Relaxed structures: I-42d CuGaS2(110) on Fd-3m Si(110)

1 cell of CuGaS2(110) on 2 of Si(110), with [1-1-1] along [1-1-2]; the film is strained by +3.8% and +2.4% in the plane and −2.3% along its normal. The learned potential PET-MAD placed the film on the substrate, for up to three pairs of terminations. DFT then relaxed up to 6 Å on each side of the interface, with the rest of the substrate held and the rest of the film rigid, and the same atoms of each slab alone.

The strained slab of I-42d CuGaS2(110) alone (12 Cu, 12 Ga and 24 S atoms), relaxed in r2SCAN+rVV10:
48
Lattice="3.8403 5.431 0 -3.8403 5.431 0 0 0 34.56" pbc="T T F"
S 0.041 7.115 6.961
S 0.055 1.697 7.23
Cu 1.89 6.15 7.703
Ga -1.772 6.203 7.756
Cu -0.046 8.323 8.891
Ga -0.002 3.092 9.029
S -1.957 4.328 9.018
S 1.953 4.347 9.047
Cu -1.913 5.785 10.821
S 0.019 1.688 10.884
Ga 1.964 5.774 10.868
S 0.039 7.086 10.867
Cu 0.024 3.087 12.702
S -1.902 4.388 12.693
S 1.951 4.391 12.705
Ga 0.023 8.496 12.7
S 0.031 1.674 14.526
Ga -1.895 5.78 14.531
Cu 1.943 5.804 14.531
S 0.019 7.105 14.539
Ga 0.023 3.065 16.364
S -1.89 4.391 16.369
S 1.939 4.388 16.357
Cu 0.024 8.518 16.366
S 0.019 1.674 18.203
Cu -1.898 5.804 18.196
Ga 1.945 5.78 18.195
S 0.031 7.105 18.19
Cu 0.024 3.087 20.03
S -1.902 4.388 20.021
S 1.951 4.391 20.033
Ga 0.023 8.496 20.028
S 0.031 1.674 21.854
Ga -1.895 5.78 21.859
Cu 1.943 5.804 21.86
S 0.019 7.105 21.867
Ga 0.045 3.054 23.698
S -1.88 4.369 23.69
S 1.94 4.401 23.673
Cu 0.014 8.517 23.746
S 0.04 1.628 25.514
Ga 1.918 5.818 25.523
S -0.036 7.048 25.544
Cu -1.956 5.582 25.659
Cu -0.022 3.445 26.836
Ga 0.151 8.93 26.796
S 1.983 4.421 27.32
S -1.879 4.396 27.604
